Relaxed structures from a DFT study of these cases:
- the reaction Hf(NMe2)4 → Hf(NMe2)3* + NMe2* (Hf(NMe2)4 = tetrakis(dimethylamido)hafnium) at a full inhibitor layer of aniline (bound by aniline + OH* → C6H6N* + H2O; 4.2 per nm²), less one molecule per cell, on Cu2O(100) with 5.6 bridging OH per nm² (a model of copper's native oxide)
- the reaction O-H* + Hf(NMe2)4 → O-Hf(NMe2)3* + HNMe2 (Hf(NMe2)4 = tetrakis(dimethylamido)hafnium) at a full inhibitor layer of aniline (bound by aniline + OH* → C6H6N* + H2O; 4.2 per nm²), less one molecule per cell, on Cu2O(100) with 5.6 bridging OH per nm² (a model of copper's native oxide)
- tetrakis(dimethylamido)hafnium adsorbed on a full inhibitor layer of aniline (bound by aniline + OH* → C6H6N* + H2O; 4.2 per nm²), less one molecule per cell, on Cu2O(100) with 5.6 bridging OH per nm² (a model of copper's native oxide)
- the reaction [C6H6N]* + Hf(NMe2)4 → NMe2* + [C6H6N]Hf(NMe2)3 (Hf(NMe2)4 = tetrakis(dimethylamido)hafnium) at a full inhibitor layer of aniline (bound by aniline + OH* → C6H6N* + H2O; 4.2 per nm²), less one molecule per cell, on Cu2O(100) with 5.6 bridging OH per nm² (a model of copper's native oxide)
- the reaction [C6H6N]* + Hf(NMe2)4 → NMe2* + [C6H6N]Hf(NMe2)3 (Hf(NMe2)4 = tetrakis(dimethylamido)hafnium) at a full inhibitor layer of aniline (bound by aniline + OH* → C6H6N* + H2O; 4.2 per nm²) on Cu2O(100) with 5.6 bridging OH per nm² (a model of copper's native oxide)
- tetrakis(dimethylamido)hafnium adsorbed on a full inhibitor layer of aniline (bound by aniline + OH* → C6H6N* + H2O; 4.2 per nm²) on Cu2O(100) with 5.6 bridging OH per nm² (a model of copper's native oxide)
- the reaction O-H* + Hf(NMe2)4 → O-Hf(NMe2)3* + HNMe2 (Hf(NMe2)4 = tetrakis(dimethylamido)hafnium) at a full inhibitor layer of aniline (bound by aniline + OH* → C6H6N* + H2O; 4.2 per nm²) on Cu2O(100) with 5.6 bridging OH per nm² (a model of copper's native oxide)
- the reaction Hf(NMe2)4 → Hf(NMe2)3* + NMe2* (Hf(NMe2)4 = tetrakis(dimethylamido)hafnium) at a full inhibitor layer of aniline (bound by aniline + OH* → C6H6N* + H2O; 4.2 per nm²) on Cu2O(100) with 5.6 bridging OH per nm² (a model of copper's native oxide)

They can include metastable forms and reference structures, such as a clean host or a free molecule. Learned potentials proposed many of the starting structures, and made any amorphous part.

A slab (C30Cu64H41N5O35), relaxed in r2SCAN+rVV10 with the first 56 atoms held:
175
Lattice="11.9648 0 0 0 11.9648 0 0 0 27.5" pbc="T T F"
H 2.984 0.804 6.008
H 8.967 0.816 6.012
H 5.975 3.802 6.002
H 11.955 3.81 6.005
H 2.991 6.791 6.003
H 8.97 6.787 6
H 5.982 9.79 6.003
H 11.963 9.783 6.015
O 5.976 2.989 6.521
O 11.957 2.994 6.521
O 2.989 5.976 6.522
O 8.971 5.975 6.521
O 5.98 8.975 6.521
O 11.962 8.967 6.53
O 2.984 11.954 6.526
O 8.966 11.963 6.525
Cu 1.565 0.014 7.71
Cu 4.402 0.014 7.711
Cu 7.549 0.019 7.711
Cu 10.384 0.017 7.71
Cu 1.411 3.013 7.706
Cu 4.558 3.011 7.706
Cu 7.394 3.013 7.707
Cu 10.54 3.014 7.707
Cu 1.57 6.001 7.706
Cu 4.406 5.999 7.708
Cu 7.552 5.999 7.706
Cu 10.388 6.001 7.708
Cu 1.416 8.988 7.714
Cu 4.563 8.997 7.706
Cu 7.397 8.995 7.708
Cu 10.542 8.988 7.713
O 5.975 0.001 8.656
O 2.984 2.989 8.651
O 8.967 2.991 8.653
O 5.98 5.982 8.652
O 11.962 5.983 8.652
O 2.992 8.972 8.655
O 8.968 8.971 8.656
O 11.957 11.963 8.655
Cu 2.983 1.487 9.713
Cu 5.978 1.505 9.71
Cu 8.969 1.488 9.714
Cu 11.959 1.503 9.708
Cu 2.985 4.491 9.708
Cu 5.98 4.481 9.716
Cu 8.97 4.493 9.71
Cu 11.96 4.482 9.714
Cu 2.989 7.469 9.715
Cu 5.978 7.486 9.708
Cu 8.969 7.469 9.718
Cu 11.961 7.485 9.71
Cu 2.986 10.476 9.71
Cu 5.977 10.463 9.717
Cu 8.969 10.476 9.71
Cu 11.958 10.46 9.715
O 5.991 2.995 10.784
O 11.949 2.994 10.791
O 2.988 5.975 10.804
O 9.005 5.976 10.802
O 0.02 8.971 10.789
O 5.989 8.972 10.791
O 2.945 11.96 10.78
O 8.979 11.958 10.777
Cu 4.455 0.005 11.815
Cu 7.474 0.011 11.821
Cu 1.495 2.999 11.838
Cu 7.492 3.006 11.84
Cu 7.502 8.93 11.848
Cu 1.464 0.057 11.858
Cu 10.449 0.056 11.87
Cu 4.5 3.01 11.851
Cu 10.459 3 11.867
Cu 1.515 5.969 11.921
Cu 4.512 6.001 11.851
Cu 7.519 6.007 11.898
Cu 10.506 5.95 11.883
Cu 1.523 8.934 11.855
Cu 4.512 8.942 11.896
Cu 10.512 8.931 11.891
O 5.961 0.054 12.851
O 11.939 0.148 12.925
O 2.995 2.985 12.901
O 8.964 2.972 12.931
O 6.001 6.082 12.946
O 8.997 8.841 12.924
O 0.013 5.976 13.001
O 3.001 8.868 12.95
Cu 0.163 10.438 13.689
Cu 6.113 10.395 13.719
Cu 8.87 1.342 13.797
Cu 6.056 1.604 13.833
Cu 6.137 4.453 13.814
Cu 3.123 10.497 13.815
Cu 9.02 10.454 13.814
Cu 3.123 1.413 13.854
Cu 0.27 1.666 13.932
Cu 3.132 4.55 13.869
Cu 8.972 4.548 13.904
Cu 3.177 7.274 13.888
Cu 9.154 7.252 13.875
Cu 0.091 7.609 13.899
Cu 6.032 7.686 13.904
Cu 0.25 4.412 13.971
O 6.219 3.028 15.004
N 0.411 9.091 15.006
O 3.118 11.93 14.991
O 8.853 11.881 14.973
N 3.539 5.889 15.126
N 6.331 9.108 15.094
N 0.553 3.021 15.208
H 4.556 5.804 15.199
N 9.421 5.88 15.152
H 1.403 9.171 15.237
H 10.428 5.746 15.265
H 7.319 9.176 15.341
H 9.897 2.593 15.428
H 1.544 3.063 15.445
H 5.459 3.051 15.599
H 3.881 11.88 15.585
H 9.576 11.919 15.616
H 6.882 6.482 15.766
H 10.055 8.155 15.921
H 1.151 6.783 15.962
H 3.999 8.16 15.994
C 11.605 9.615 16.085
C 5.551 9.622 16.167
C 10.398 2.684 16.389
C 11.774 2.93 16.413
C 3.012 5.825 16.441
C 8.858 5.997 16.447
C 10.381 9.049 16.438
C 4.327 9.05 16.518
H 1.028 11.212 16.497
C 7.52 6.348 16.637
H 6.937 11.212 16.596
C 1.759 6.355 16.755
C 0.082 10.755 16.775
C 5.992 10.753 16.873
H 4.768 4.877 17.245
H 10.698 5.513 17.44
C 9.598 9.609 17.442
H 8.606 2.374 17.503
C 3.788 5.287 17.474
C 3.548 9.598 17.531
C 9.673 2.559 17.562
C 9.668 5.828 17.573
C 0.438 3.071 17.653
H 1.501 3.289 17.692
H 8.657 9.138 17.706
H 2.605 9.129 17.787
C 11.26 11.314 17.772
C 7.023 6.582 17.912
C 5.21 11.293 17.886
H 5.992 6.895 18.031
C 1.319 6.395 18.072
C 10.027 10.752 18.105
C 3.979 10.727 18.217
H 11.601 0.246 18.276
H 0.359 6.848 18.293
H 5.565 0.205 18.417
C 10.306 2.686 18.795
C 11.671 2.949 18.829
C 3.343 5.327 18.789
C 9.164 6.045 18.846
H 9.415 11.202 18.878
C 7.843 6.437 19.027
H 3.37 11.157 19.002
C 2.11 5.891 19.099
H 3.976 4.929 19.574
H 9.74 2.597 19.714
H 9.817 5.906 19.701
H 0.215 3.065 19.779
H 7.455 6.629 20.02
H 1.772 5.94 20.126

A slab (C30Cu64H41N5O35), relaxed in r2SCAN+rVV10 with the first 56 atoms held:
175
Lattice="11.9648 0 0 0 11.9648 0 0 0 27.5" pbc="T T F"
H 2.984 0.804 6.008
H 8.967 0.816 6.012
H 5.975 3.802 6.002
H 11.955 3.81 6.005
H 2.991 6.791 6.003
H 8.97 6.787 6
H 5.982 9.79 6.003
H 11.963 9.783 6.015
O 5.976 2.989 6.521
O 11.957 2.994 6.521
O 2.989 5.976 6.522
O 8.971 5.975 6.521
O 5.98 8.975 6.521
O 11.962 8.967 6.53
O 2.984 11.954 6.526
O 8.966 11.963 6.525
Cu 1.565 0.014 7.71
Cu 4.402 0.014 7.711
Cu 7.549 0.019 7.711
Cu 10.384 0.017 7.71
Cu 1.411 3.013 7.706
Cu 4.558 3.011 7.706
Cu 7.394 3.013 7.707
Cu 10.54 3.014 7.707
Cu 1.57 6.001 7.706
Cu 4.406 5.999 7.708
Cu 7.552 5.999 7.706
Cu 10.388 6.001 7.708
Cu 1.416 8.988 7.714
Cu 4.563 8.997 7.706
Cu 7.397 8.995 7.708
Cu 10.542 8.988 7.713
O 5.975 0.001 8.656
O 2.984 2.989 8.651
O 8.967 2.991 8.653
O 5.98 5.982 8.652
O 11.962 5.983 8.652
O 2.992 8.972 8.655
O 8.968 8.971 8.656
O 11.957 11.963 8.655
Cu 2.983 1.487 9.713
Cu 5.978 1.505 9.71
Cu 8.969 1.488 9.714
Cu 11.959 1.503 9.708
Cu 2.985 4.491 9.708
Cu 5.98 4.481 9.716
Cu 8.97 4.493 9.71
Cu 11.96 4.482 9.714
Cu 2.989 7.469 9.715
Cu 5.978 7.486 9.708
Cu 8.969 7.469 9.718
Cu 11.961 7.485 9.71
Cu 2.986 10.476 9.71
Cu 5.977 10.463 9.717
Cu 8.969 10.476 9.71
Cu 11.958 10.46 9.715
O 5.996 2.994 10.784
O 11.951 2.994 10.792
O 2.984 5.975 10.805
O 9.008 5.976 10.804
O 0.024 8.971 10.789
O 5.994 8.972 10.79
O 2.947 11.96 10.781
O 8.98 11.959 10.777
Cu 4.459 0.005 11.816
Cu 7.478 0.012 11.825
Cu 1.496 2.993 11.842
Cu 7.494 2.998 11.844
Cu 7.508 8.932 11.844
Cu 1.466 0.063 11.859
Cu 10.452 0.052 11.868
Cu 4.504 3.006 11.85
Cu 10.466 3.001 11.876
Cu 1.509 5.972 11.925
Cu 4.507 6.008 11.855
Cu 7.516 6.011 11.895
Cu 10.505 5.956 11.891
Cu 1.53 8.942 11.851
Cu 4.521 8.944 11.897
Cu 10.516 8.935 11.889
O 5.964 0.048 12.854
O 11.939 0.145 12.925
O 3 2.981 12.901
O 8.967 2.966 12.934
O 5.999 6.084 12.947
O 9.001 8.848 12.922
O 3.008 8.885 12.947
O 0.01 5.98 13.012
Cu 0.176 10.432 13.682
Cu 6.126 10.383 13.715
Cu 8.891 1.343 13.808
Cu 6.056 1.6 13.833
Cu 6.143 4.451 13.809
Cu 3.127 10.51 13.818
Cu 9.025 10.459 13.814
Cu 3.131 1.411 13.855
Cu 0.264 1.665 13.927
Cu 8.949 4.542 13.907
Cu 3.121 4.556 13.855
Cu 3.162 7.292 13.884
Cu 9.114 7.257 13.873
Cu 0.135 7.607 13.91
Cu 6.076 7.674 13.921
Cu 0.255 4.411 13.975
O 6.218 3.025 15.001
N 0.439 9.095 15.008
O 3.12 11.936 15.001
O 8.868 11.88 14.981
N 3.529 5.9 15.108
N 9.392 5.884 15.144
N 6.359 9.105 15.102
N 0.561 3.014 15.204
H 4.547 5.819 15.168
H 10.403 5.762 15.237
H 1.43 9.191 15.241
H 1.555 3.047 15.431
H 7.346 9.191 15.35
H 9.902 2.615 15.451
H 5.458 3.05 15.595
H 3.881 11.885 15.596
H 9.589 11.91 15.627
H 6.857 6.447 15.816
H 10.083 8.145 15.908
H 1.158 6.797 15.987
H 4.033 8.145 16.009
C 11.623 9.616 16.081
C 5.569 9.628 16.162
C 10.416 2.697 16.407
C 11.795 2.924 16.416
C 3.018 5.82 16.429
C 10.4 9.042 16.426
C 8.855 5.994 16.451
C 4.348 9.05 16.516
H 1.033 11.223 16.5
H 6.941 11.236 16.576
C 7.516 6.322 16.672
C 1.772 6.352 16.766
C 0.087 10.76 16.772
C 5.995 10.776 16.851
H 4.783 4.858 17.197
C 3.805 5.263 17.443
H 10.726 5.539 17.402
C 9.606 9.6 17.422
H 8.632 2.414 17.542
C 3.554 9.614 17.509
C 9.702 2.581 17.588
C 0.476 3.047 17.649
C 9.694 5.837 17.558
H 1.544 3.245 17.677
H 8.665 9.124 17.682
H 2.611 9.143 17.766
C 5.197 11.332 17.843
C 11.253 11.318 17.76
C 7.045 6.545 17.958
C 1.349 6.37 18.089
H 6.012 6.841 18.101
C 10.022 10.748 18.086
C 3.966 10.764 18.171
H 11.582 0.254 18.264
H 0.395 6.825 18.331
H 5.538 0.258 18.358
C 10.351 2.695 18.814
C 11.721 2.935 18.833
C 3.375 5.28 18.763
C 9.216 6.044 18.843
H 3.341 11.211 18.934
H 9.399 11.198 18.85
C 2.147 5.841 19.097
C 7.893 6.414 19.054
H 4.014 4.864 19.534
H 9.795 2.616 19.74
H 9.89 5.917 19.683
H 0.278 3.04 19.778
H 1.82 5.871 20.128
H 7.524 6.598 20.056

A slab (C38Cu64H65HfN9O35), relaxed in r2SCAN+rVV10 with the first 56 atoms held:
212
Lattice="11.9648 0 0 0 11.9648 0 0 0 32.5" pbc="T T F"
H 2.984 0.804 6.008
H 8.967 0.816 6.012
H 5.975 3.802 6.002
H 11.955 3.81 6.005
H 2.991 6.791 6.003
H 8.97 6.787 6
H 5.982 9.79 6.003
H 11.963 9.783 6.015
O 5.976 2.989 6.521
O 11.957 2.994 6.521
O 2.989 5.976 6.522
O 8.971 5.975 6.521
O 5.98 8.975 6.521
O 11.962 8.967 6.53
O 2.984 11.954 6.526
O 8.966 11.963 6.525
Cu 1.565 0.014 7.71
Cu 4.402 0.014 7.711
Cu 7.549 0.019 7.711
Cu 10.384 0.017 7.71
Cu 1.411 3.013 7.706
Cu 4.558 3.011 7.706
Cu 7.394 3.013 7.707
Cu 10.54 3.014 7.707
Cu 1.57 6.001 7.707
Cu 4.406 5.999 7.708
Cu 7.552 5.999 7.706
Cu 10.388 6.001 7.708
Cu 1.416 8.988 7.714
Cu 4.563 8.997 7.707
Cu 7.397 8.995 7.708
Cu 10.542 8.988 7.713
O 5.975 0.001 8.656
O 2.984 2.989 8.651
O 8.967 2.991 8.653
O 5.98 5.982 8.652
O 11.962 5.983 8.652
O 2.992 8.972 8.655
O 8.968 8.971 8.656
O 11.957 11.963 8.655
Cu 2.983 1.487 9.713
Cu 5.978 1.505 9.71
Cu 8.969 1.488 9.714
Cu 11.959 1.503 9.708
Cu 2.985 4.491 9.708
Cu 5.98 4.481 9.716
Cu 8.97 4.493 9.71
Cu 11.96 4.482 9.714
Cu 2.989 7.469 9.715
Cu 5.978 7.486 9.708
Cu 8.969 7.469 9.718
Cu 11.961 7.485 9.71
Cu 2.986 10.476 9.71
Cu 5.977 10.463 9.717
Cu 8.969 10.476 9.71
Cu 11.958 10.46 9.715
O 5.992 2.985 10.771
O 11.958 2.992 10.78
O 3.063 5.979 10.803
O 8.95 5.972 10.807
O 0.005 8.974 10.795
O 6.054 8.974 10.787
O 3.051 11.961 10.798
O 8.776 11.959 10.777
Cu 1.475 0.063 11.742
Cu 10.311 0.049 11.783
Cu 4.492 3.033 11.821
Cu 7.481 3.032 11.836
Cu 10.447 2.983 11.833
Cu 1.529 3.056 11.794
Cu 10.505 5.987 11.811
Cu 4.528 8.943 11.788
Cu 7.576 8.866 11.806
Cu 1.545 8.987 11.82
Cu 1.552 6.013 11.852
Cu 7.461 6.043 11.926
Cu 4.574 6.077 11.884
Cu 10.465 8.914 11.868
Cu 4.498 11.832 11.936
Cu 7.356 11.774 11.957
O 11.882 0.167 12.718
O 8.955 2.988 12.909
O 3.008 3.097 12.891
O 0.043 6.056 12.9
O 3.066 8.961 12.89
O 6.004 6.207 13.009
O 8.988 8.78 12.97
O 5.909 11.63 13.11
Cu 0.116 10.549 13.629
Cu 8.72 1.335 13.706
Cu 3.006 1.448 13.718
Cu 5.904 1.452 13.687
Cu 0.267 1.688 13.713
Cu 5.903 4.524 13.685
Cu 8.944 10.467 13.724
Cu 0.177 4.437 13.834
Cu 9.397 4.556 13.792
Cu 3.011 4.731 13.791
Cu 0.082 7.708 13.765
Cu 9.285 7.205 13.925
Cu 3.114 10.473 13.918
Cu 3.204 7.545 14.052
O 5.954 2.988 14.725
O 2.77 0.025 14.88
N 0.452 9.191 14.884
Cu 5.974 11.239 14.945
O 8.706 11.878 14.912
N 0.544 3.017 15.026
H 6.765 7.762 15.02
H 1.465 9.197 15.033
N 9.798 5.841 15.125
N 3.304 6.036 15.144
H 1.536 3.102 15.248
H 9.916 2.411 15.266
H 4.3 5.855 15.283
H 10.802 5.947 15.272
H 5.257 2.94 15.392
H 7.244 5.233 15.499
H 9.826 9.036 15.461
Cu 4.523 9.222 15.504
H 7.358 9.365 15.513
H 9.467 11.939 15.51
H 3.276 0.136 15.701
C 7.013 8.392 15.888
H 1.088 7.287 15.969
C 11.805 9.542 16.112
C 10.47 2.329 16.199
C 11.819 2.69 16.218
C 9.205 5.432 16.34
C 10.422 9.447 16.272
C 7.853 5.106 16.392
C 2.667 5.918 16.41
H 7.858 7.915 16.399
H 5.441 6.519 16.5
C 1.541 6.672 16.735
N 5.855 8.578 16.785
N 6.259 11.445 16.833
H 7.168 11.912 16.811
H 1.687 10.048 17.077
H 4.088 4.496 17.155
C 0.608 10.002 17.187
H 3.748 10.849 17.216
C 5.303 0.365 17.35
H 8.788 1.625 17.303
C 9.839 1.886 17.348
C 5.431 7.27 17.297
C 0.529 2.665 17.438
C 3.225 5.106 17.401
H 1.564 2.982 17.468
C 9.978 5.272 17.495
H 11.038 5.486 17.455
C 9.822 9.855 17.45
H 6.596 2.072 17.56
H 6.243 4.37 17.568
C 7.299 4.609 17.559
H 8.747 9.782 17.559
C 4.005 11.846 17.582
H 4.433 7.343 17.722
C 5.612 1.667 17.769
C 1.037 6.682 18.029
H 6.104 6.886 18.072
H 8.101 7.444 18.169
C 3.079 0.639 18.294
H 0.186 7.315 18.258
H 2.071 0.268 18.434
C 0 10.371 18.38
C 4.709 2.377 18.535
C 10.584 10.314 18.517
C 10.53 1.82 18.554
C 11.854 2.231 18.59
C 8.065 4.442 18.705
C 9.412 4.789 18.662
C 2.73 5.13 18.697
Hf 6.012 9.933 18.682
C 3.442 1.866 18.815
H 5 3.342 18.936
H 8.23 11.935 18.937
C 1.635 5.92 19.024
C 8.242 7.713 19.212
H 0.607 10.703 19.213
H 2.841 10.406 19.299
H 2.74 2.43 19.412
H 9.326 7.801 19.375
H 10.105 10.609 19.441
H 10.034 1.481 19.454
H 0.433 2.215 19.53
H 3.215 4.544 19.467
H 10.037 4.666 19.539
H 2.382 8.704 19.471
H 7.622 4.057 19.617
N 7.56 8.932 19.585
H 7.507 1.403 19.691
N 4.446 9.111 19.702
C 7.642 0.313 19.794
H 7.899 6.864 19.821
C 3.056 9.491 19.84
N 6.393 11.57 19.887
H 1.262 5.952 20.041
H 3.978 7.133 20.278
H 5.691 7.557 20.426
C 4.678 7.938 20.541
H 8.265 0.157 20.693
H 5.444 1.171 20.945
H 2.798 9.665 20.897
C 5.618 0.086 21.007
C 7.898 9.189 20.98
H 8.985 9.306 21.107
H 4.648 11.554 21.052
H 7.397 10.076 21.357
H 4.518 8.177 21.603
H 7.602 8.337 21.612
H 6.136 11.87 21.966

A slab (C26Cu64H41N5O35), relaxed in r2SCAN+rVV10 with the first 56 atoms held:
171
Lattice="11.9648 0 0 0 11.9648 0 0 0 32.5" pbc="T T F"
H 2.984 0.804 6.008
H 8.967 0.816 6.012
H 5.975 3.802 6.002
H 11.955 3.81 6.005
H 2.991 6.791 6.003
H 8.97 6.787 6
H 5.982 9.79 6.003
H 11.963 9.783 6.015
O 5.976 2.989 6.521
O 11.957 2.994 6.521
O 2.989 5.976 6.522
O 8.971 5.975 6.521
O 5.98 8.975 6.521
O 11.962 8.967 6.53
O 2.984 11.954 6.526
O 8.966 11.963 6.525
Cu 1.565 0.014 7.71
Cu 4.402 0.014 7.711
Cu 7.549 0.019 7.711
Cu 10.384 0.017 7.71
Cu 1.411 3.013 7.706
Cu 4.558 3.011 7.706
Cu 7.394 3.013 7.707
Cu 10.54 3.014 7.707
Cu 1.57 6.001 7.707
Cu 4.406 5.999 7.708
Cu 7.552 5.999 7.706
Cu 10.388 6.001 7.708
Cu 1.416 8.988 7.714
Cu 4.563 8.997 7.707
Cu 7.397 8.995 7.708
Cu 10.542 8.988 7.713
O 5.975 0.001 8.656
O 2.984 2.989 8.651
O 8.967 2.991 8.653
O 5.98 5.982 8.652
O 11.962 5.983 8.652
O 2.992 8.972 8.655
O 8.968 8.971 8.656
O 11.957 11.963 8.655
Cu 2.983 1.487 9.713
Cu 5.978 1.505 9.71
Cu 8.969 1.488 9.714
Cu 11.959 1.503 9.708
Cu 2.985 4.491 9.708
Cu 5.98 4.481 9.716
Cu 8.97 4.493 9.71
Cu 11.96 4.482 9.714
Cu 2.989 7.469 9.715
Cu 5.978 7.486 9.708
Cu 8.969 7.469 9.718
Cu 11.961 7.485 9.71
Cu 2.986 10.476 9.71
Cu 5.977 10.463 9.717
Cu 8.969 10.476 9.71
Cu 11.958 10.46 9.715
O 8.941 -0.001 10.771
O 5.995 2.988 10.778
O 11.895 2.986 10.777
O 3.01 5.977 10.802
O 8.961 5.978 10.803
O 0.026 8.968 10.807
O 6.004 8.978 10.793
O 2.974 11.962 10.788
Cu 7.459 0.01 11.843
Cu 1.445 3.01 11.807
Cu 4.47 3.038 11.802
Cu 10.486 5.995 11.846
Cu 4.443 8.94 11.758
Cu 7.513 8.943 11.848
Cu 1.461 11.907 11.832
Cu 10.414 11.898 11.848
Cu 4.475 0.002 11.853
Cu 10.425 3.008 11.887
Cu 7.468 3.081 11.877
Cu 1.512 5.968 11.879
Cu 7.453 6.046 11.885
Cu 4.536 6.06 11.862
Cu 1.544 8.924 11.868
Cu 10.483 8.932 11.874
O 2.953 3.068 12.842
O 5.978 0.038 12.909
O 0.011 5.946 12.946
O 8.987 8.892 12.947
O 11.912 11.845 12.883
O 8.943 3.104 12.967
O 5.989 6.183 12.951
O 3.042 8.911 12.996
Cu 0.166 1.507 13.73
Cu 5.92 4.523 13.698
Cu 2.858 10.701 13.725
Cu 3.043 1.482 13.77
Cu 8.861 1.492 13.843
Cu 5.944 1.637 13.807
Cu 0.042 4.3 13.848
Cu 2.84 7.137 13.797
Cu 8.848 10.535 13.786
Cu 3.154 4.576 13.89
Cu 9.327 4.673 13.879
Cu 9.324 7.359 13.945
Cu 0.203 7.535 13.908
Cu 0.269 10.318 13.859
Cu 6.193 10.577 14.06
Cu 4.435 8.92 14.337
H 6.936 7.619 14.675
O 8.743 0.019 14.943
O 5.9 3.102 14.919
O 3.054 0.107 15.004
N 0.417 2.863 15.012
N 0.611 8.949 15.103
H 1.42 2.869 15.207
N 3.45 5.925 15.155
N 9.712 5.984 15.183
H 4.448 6.133 15.197
H 3.955 0.031 15.348
H 1.617 8.868 15.264
H 5.064 3.13 15.403
H 10.711 6.082 15.367
N 5.908 9.299 15.429
H 10.063 9.701 15.545
H 9.44 0.048 15.613
H 7.411 4.724 15.632
C 6.847 8.192 15.602
H 9.842 3.35 15.742
H 0.993 5.18 15.9
H 7.84 8.555 15.908
C 11.712 2.39 16.175
C 10.373 2.693 16.424
C 9.038 5.878 16.43
H 6.505 7.512 16.391
C 11.951 9.107 16.37
C 7.83 5.186 16.522
C 2.922 5.929 16.465
C 10.625 9.534 16.463
C 1.618 5.502 16.729
C 5.68 9.939 16.731
H 4.935 10.731 16.657
H 1.466 1.304 16.877
C 0.432 1.568 17.081
H 6.611 10.376 17.115
H 4.732 6.682 17.351
C 9.727 2.182 17.545
C 3.718 6.344 17.539
H 10.537 6.948 17.541
H 1.721 8.504 17.492
C 0.698 8.865 17.547
H 5.32 9.207 17.466
C 9.593 6.416 17.593
H 8.69 2.447 17.718
C 7.178 5.053 17.738
C 10.034 9.752 17.697
H 9.005 10.092 17.741
H 6.245 4.5 17.782
C 1.139 5.444 18.03
C 11.748 1.062 18.196
H 0.134 5.079 18.208
C 10.408 1.361 18.435
C 3.23 6.297 18.839
C 8.937 6.282 18.809
C 0.096 9.073 18.782
H 0.323 0.411 18.875
C 7.723 5.606 18.893
C 10.749 9.526 18.868
C 1.942 5.839 19.096
H 9.906 0.959 19.307
H 3.869 6.615 19.655
H 9.384 6.713 19.698
H 0.664 8.872 19.684
H 7.218 5.498 19.845
H 10.287 9.693 19.833
H 1.567 5.79 20.111

A molecule (C12H24HfN4), relaxed in r2SCAN+rVV10:
41
C12H24HfN4
N 0.606 1.348 -0.434
C 1.614 1.133 -1.361
C 2.084 -0.166 -1.623
C 3.084 -0.387 -2.558
C 3.653 0.67 -3.259
C 3.202 1.961 -3.003
C 2.202 2.192 -2.073
H 0.434 2.343 -0.331
H 1.667 -1.001 -1.066
H 3.425 -1.401 -2.736
H 4.434 0.493 -3.988
H 3.634 2.801 -3.535
H 1.858 3.205 -1.886
Hf -0.64 0.038 0.615
C -1.754 -1.037 -1.896
N -2.146 -0.611 -0.565
C -3.577 -0.628 -0.377
H -2.184 -0.394 -2.677
H -0.664 -1 -2.017
H -2.072 -2.07 -2.1
H -4.092 0.023 -1.098
H -3.834 -0.29 0.629
H -3.988 -1.64 -0.506
C 0.338 -2.983 0.878
N 0.43 -1.574 1.181
C 1.61 -1.248 1.963
H -0.555 -3.184 0.284
H 0.281 -3.59 1.793
H 1.214 -3.334 0.312
H 1.67 -0.167 2.144
H 1.599 -1.744 2.944
H 2.536 -1.538 1.448
C -2.177 2.168 1.824
N -1.41 0.999 2.211
C -1.34 0.822 3.642
H -1.739 3.099 2.212
H -2.222 2.261 0.729
H -3.216 2.114 2.178
H -0.754 -0.066 3.884
H -0.872 1.686 4.136
H -2.339 0.698 4.082
